Relaxed structures: Fm-3m NaF(100) on C2/m MgV2O6(001)

8 cells of NaF(100) on 5 of MgV2O6(001), with [03-1] along [1-30]; the film is strained by +1.0% and −4.0% in the plane and +0.7% along its normal. The learned potential PET-MAD placed the film on the substrate, for up to three pairs of terminations. DFT then relaxed up to 6 Å on each side of the interface, with the rest of the substrate held and the rest of the film rigid, and the same atoms of each slab alone.

The interface (64 F, 15 Mg, 64 Na, 90 O and 30 V atoms), relaxed in r2SCAN+rVV10:
263
Lattice="5.2032 4.6212 0 -6.9376 9.2424 0 0 0 50.4" pbc="T T F"
O -3.468 5.671 7.206
O 0.001 5.671 7.206
O 3.47 5.671 7.206
O -5.202 10.292 7.206
O -1.733 10.292 7.206
V 0.003 1.285 7.853
V -1.731 5.907 7.853
V 1.738 5.907 7.853
V -3.466 10.528 7.853
V 0.003 10.528 7.853
O 0.004 2.837 8.331
O -5.199 7.458 8.331
O -1.73 7.458 8.331
O 1.739 7.458 8.331
O -3.464 12.079 8.331
O 0.003 0.369 9.253
O -1.731 4.99 9.253
O 1.738 4.99 9.253
O -3.466 9.611 9.253
O 0.003 9.611 9.253
Mg -0.003 3.938 10.016
Mg 3.466 3.938 10.016
Mg -5.207 8.56 10.016
Mg -1.738 8.56 10.016
Mg 1.731 8.56 10.016
O -1.733 2.803 10.72
O 1.736 2.803 10.72
O -3.468 7.424 10.72
O 0.001 7.424 10.72
O -1.733 12.045 10.72
O -3.467 4.976 11.758
O 0.001 4.976 11.758
O 3.47 4.976 11.758
O -5.202 9.597 11.758
O -1.733 9.597 11.758
V 1.736 1.974 12.164
V -3.467 6.595 12.164
V 0.002 6.595 12.164
V 3.47 6.595 12.164
V -1.733 11.216 12.164
O 0 2.224 12.709
O -1.734 6.846 12.709
O 1.734 6.846 12.709
O -3.469 11.467 12.709
O 0 11.467 12.709
O -1.734 3.664 13.458
O 1.734 3.664 13.458
O -3.469 8.285 13.458
O 0 8.285 13.458
O -1.734 12.906 13.458
V 0 3.927 13.992
V 3.469 3.927 13.992
V -5.203 8.548 13.992
V -1.734 8.548 13.992
V 1.734 8.548 13.992
O -3.469 5.557 14.387
O 0 5.557 14.387
O 3.469 5.557 14.387
O -5.203 10.178 14.387
O -1.734 10.178 14.387
O 0 3.097 15.449
O 3.469 3.097 15.449
O -5.203 7.718 15.449
O -1.734 7.718 15.449
O 1.734 7.718 15.449
Mg 1.734 1.963 16.122
Mg -3.469 6.584 16.122
Mg 0 6.584 16.122
Mg 3.469 6.584 16.122
Mg -1.734 11.205 16.122
O 0 0.829 16.796
O -1.734 5.45 16.796
O 1.734 5.45 16.796
O -3.469 10.071 16.796
O 0 10.071 16.796
O -1.734 2.989 17.857
O 1.734 2.989 17.857
O -3.469 7.611 17.857
O 0 7.611 17.857
O -1.734 12.232 17.857
V -1.734 4.62 18.253
V 1.734 4.62 18.253
V 5.203 4.62 18.253
V -3.469 9.241 18.253
V 0 9.241 18.253
O -3.469 4.883 18.787
O 0 4.883 18.787
O 3.469 4.883 18.787
O -5.203 9.504 18.787
O -1.734 9.504 18.787
O 0 1.701 19.535
O -1.734 6.322 19.535
O 1.734 6.322 19.535
O -3.469 10.943 19.535
O 0 10.943 19.535
V 1.736 1.967 20.079
V -3.468 6.58 20.081
V 0.001 6.585 20.075
V 3.465 6.567 20.078
V -1.734 11.202 20.068
O -1.752 3.57 20.47
O 1.751 3.584 20.485
O -3.465 8.198 20.483
O 0.007 8.209 20.468
O -1.744 12.829 20.455
O -3.475 5.721 21.513
O 3.446 5.736 21.525
O 0.018 5.776 21.53
O -5.18 10.381 21.528
O -1.744 10.403 21.531
Mg -1.749 4.577 22.2
Mg 1.723 4.631 22.243
Mg -0.001 9.212 22.216
Mg -3.464 9.278 22.231
Mg -1.709 13.801 22.194
O 0.004 3.503 22.799
O -5.133 8.11 22.856
O -1.768 8.162 22.851
O 3.432 3.56 23.054
O 1.694 8.118 23.054
O -0.018 1.012 23.84
O -1.773 5.68 23.85
O 0.021 10.266 23.923
O 1.737 5.677 24.049
O -3.422 10.373 24.043
V -0.017 2.602 24.214
V -5.162 7.24 24.289
V -1.776 7.258 24.261
V 1.723 7.248 24.483
V -3.476 11.941 24.484
O -1.655 2.936 24.893
O 1.609 2.886 24.915
O -0.133 7.515 24.926
O -1.604 12.209 24.874
O -3.458 7.553 24.957
F -3.421 12.345 26.519
F 1.687 7.235 26.583
Na 2.588 5.166 26.843
Na 0.601 9.272 26.883
Na -6.472 8.689 26.966
Na -2.347 10.319 26.964
F -0.571 1.407 27.14
Na -1.474 3.508 27.112
Na -0.46 6.348 27.066
F -0.293 11.272 27.075
Na 1.456 2.299 27.152
F 0.554 4.381 27.217
F -2.516 5.471 27.161
Na -3.465 7.528 27.228
F -1.422 8.363 27.216
F -4.444 9.578 27.196
F 2.602 5.188 29.311
F -1.333 13.261 29.349
Na -0.544 1.431 29.385
F 1.527 2.322 29.421
Na 3.569 3.177 29.435
F -1.538 3.446 29.404
Na 0.531 4.337 29.426
Na -2.495 5.489 29.4
F -0.414 6.363 29.399
Na 1.628 7.208 29.41
Na -1.412 8.388 29.424
F 0.664 9.209 29.356
Na -4.458 9.521 29.415
F -2.402 10.428 29.359
Na -0.323 11.239 29.36
F -3.478 7.507 29.475
F -0.548 1.431 31.688
Na 1.509 2.304 31.712
F 3.57 3.177 31.699
Na -1.52 3.459 31.703
F 0.541 4.33 31.704
Na 2.598 5.194 31.69
F -2.492 5.477 31.705
Na -0.441 6.354 31.703
F 1.625 7.208 31.694
Na -3.476 7.501 31.719
F -1.41 8.377 31.708
Na 0.652 9.238 31.685
F -4.453 9.53 31.706
Na -2.391 10.392 31.691
F -0.335 11.252 31.688
Na -1.3 13.273 31.687
Na -0.546 1.438 34.001
F 1.513 2.304 34.001
F -1.522 3.459 34.001
Na 0.538 4.326 34.001
F 2.597 5.192 34.001
Na -2.497 5.481 34.001
F -0.438 6.348 34.001
Na 1.622 7.214 34.001
F -3.473 7.503 34.001
Na -1.413 8.369 34.001
F 0.646 9.236 34.001
Na -4.449 9.525 34.001
F -2.389 10.391 34.001
Na -0.329 11.258 34.001
Na -3.365 12.413 34.001
F -1.305 13.279 34.001
F -0.546 1.438 36.29
Na 1.513 2.304 36.29
Na -1.522 3.459 36.29
F 0.538 4.326 36.29
Na 2.597 5.192 36.29
F -2.497 5.481 36.29
Na -0.438 6.348 36.29
F 1.622 7.214 36.29
Na -3.473 7.503 36.29
F -1.413 8.369 36.29
Na 0.646 9.236 36.29
F -4.449 9.525 36.29
Na -2.389 10.391 36.29
F -0.329 11.258 36.29
F -3.365 12.413 36.29
Na -1.305 13.279 36.29
Na -0.546 1.438 38.579
F 1.513 2.304 38.579
F -1.522 3.459 38.579
Na 0.538 4.326 38.579
F 2.597 5.192 38.579
Na -2.497 5.481 38.579
F -0.438 6.348 38.579
Na 1.622 7.214 38.579
F -3.473 7.503 38.579
Na -1.413 8.369 38.579
F 0.646 9.236 38.579
Na -4.449 9.525 38.579
F -2.389 10.391 38.579
Na -0.329 11.258 38.579
Na -3.365 12.413 38.579
F -1.305 13.279 38.579
F -0.54 1.442 40.876
Na 1.519 2.308 40.884
Na -1.516 3.463 40.884
F 0.544 4.33 40.876
Na 2.603 5.196 40.884
F -2.491 5.486 40.876
Na -0.432 6.352 40.884
F 1.628 7.218 40.876
Na -3.468 7.507 40.884
F -1.407 8.374 40.876
Na -6.503 8.662 40.884
Na 0.652 9.24 40.884
F -4.442 9.529 40.876
Na -2.384 10.395 40.884
F -0.323 11.262 40.876
F -3.358 12.417 40.876
Na -0.546 1.435 43.167
F 1.514 2.302 43.205
F -1.521 3.458 43.205
Na 0.538 4.324 43.167
F 2.598 5.191 43.205
Na -2.497 5.479 43.167
F -0.437 6.346 43.205
Na 1.622 7.212 43.167
F -3.472 7.501 43.205
Na -1.413 8.367 43.167
F 0.647 9.234 43.205
Na -4.448 9.523 43.167
F -2.388 10.389 43.205
Na -0.329 11.255 43.167
Na -3.364 12.411 43.167
F -1.304 13.278 43.205

The strained slab of Fm-3m NaF(100) alone (64 F and 64 Na atoms), relaxed in r2SCAN+rVV10:
128
Lattice="5.2032 4.6212 0 -6.9376 9.2424 0 0 0 30.24" pbc="T T F"
F -0.546 1.432 7.069
Na 1.512 2.299 7.086
Na -1.521 3.454 7.085
F 0.537 4.32 7.07
Na 2.597 5.187 7.088
F -2.497 5.476 7.07
Na -0.438 6.342 7.087
F 1.622 7.209 7.07
Na -3.472 7.498 7.089
F -1.413 8.364 7.073
Na 0.647 9.23 7.085
F -4.448 9.519 7.07
Na -2.39 10.388 7.085
F -0.33 11.252 7.069
F -3.365 12.408 7.071
Na -1.305 13.274 7.087
Na -0.549 1.433 9.378
F 1.511 2.3 9.383
F -1.523 3.455 9.382
Na 0.535 4.322 9.38
F 2.595 5.188 9.383
Na -2.499 5.477 9.378
F -0.439 6.343 9.383
Na 1.62 7.211 9.378
F -3.474 7.498 9.383
Na -1.416 8.365 9.376
F 0.645 9.232 9.382
Na -4.45 9.52 9.378
F -2.391 10.388 9.382
Na -0.331 11.253 9.377
Na -3.368 12.41 9.382
F -1.306 13.275 9.382
F -0.548 1.434 11.683
Na 1.511 2.3 11.685
Na -1.524 3.455 11.684
F 0.537 4.322 11.683
Na 2.595 5.188 11.682
F -2.498 5.477 11.683
Na -0.439 6.345 11.684
F 1.621 7.211 11.683
Na -3.473 7.499 11.683
F -1.414 8.366 11.682
Na 0.646 9.233 11.682
F -4.449 9.521 11.683
Na -2.389 10.388 11.682
F -0.33 11.254 11.682
F -3.365 12.409 11.683
Na -1.305 13.275 11.683
Na -0.546 1.435 13.983
F 1.514 2.302 13.983
F -1.521 3.457 13.983
Na 0.538 4.324 13.983
F 2.598 5.19 13.983
Na -2.497 5.479 13.983
F -0.437 6.345 13.983
Na 1.622 7.212 13.983
F -3.473 7.501 13.983
Na -1.413 8.367 13.983
F 0.647 9.234 13.983
Na -4.448 9.523 13.983
F -2.389 10.389 13.983
Na -0.329 11.255 13.983
Na -3.364 12.411 13.983
F -1.305 13.277 13.983
F -0.546 1.435 16.272
Na 1.514 2.302 16.272
Na -1.521 3.457 16.272
F 0.538 4.324 16.272
Na 2.598 5.19 16.272
F -2.497 5.479 16.272
Na -0.437 6.345 16.272
F 1.622 7.212 16.272
Na -3.473 7.501 16.272
F -1.413 8.367 16.272
Na 0.647 9.234 16.272
F -4.448 9.523 16.272
Na -2.389 10.389 16.272
F -0.329 11.255 16.272
F -3.364 12.411 16.272
Na -1.305 13.277 16.272
Na -0.546 1.435 18.561
F 1.514 2.302 18.561
F -1.521 3.457 18.561
Na 0.538 4.324 18.561
F 2.598 5.19 18.561
Na -2.497 5.479 18.561
F -0.437 6.345 18.561
Na 1.622 7.212 18.561
F -3.473 7.501 18.561
Na -1.413 8.367 18.561
F 0.647 9.234 18.561
Na -4.448 9.523 18.561
F -2.389 10.389 18.561
Na -0.329 11.255 18.561
Na -3.364 12.411 18.561
F -1.305 13.277 18.561
F -0.539 1.44 20.859
Na 1.519 2.306 20.866
Na -1.516 3.461 20.866
F 0.545 4.328 20.859
Na 2.603 5.194 20.866
F -2.49 5.483 20.859
Na -0.432 6.349 20.866
F 1.629 7.216 20.859
Na -3.467 7.505 20.866
F -1.407 8.371 20.859
Na 0.652 9.238 20.866
F -4.442 9.527 20.859
Na -2.383 10.393 20.866
F -0.322 11.26 20.859
F -3.358 12.415 20.859
Na -1.299 13.281 20.866
Na -0.546 1.433 23.15
F 1.515 2.3 23.188
F -1.52 3.455 23.188
Na 0.538 4.322 23.15
F 2.599 5.188 23.188
Na -2.497 5.477 23.15
F -0.436 6.344 23.188
Na 1.622 7.21 23.15
F -3.472 7.499 23.188
Na -1.413 8.365 23.15
F 0.648 9.232 23.188
Na -4.448 9.52 23.15
F -2.388 10.387 23.188
Na -0.329 11.253 23.15
Na -3.364 12.409 23.15
F -1.304 13.275 23.188
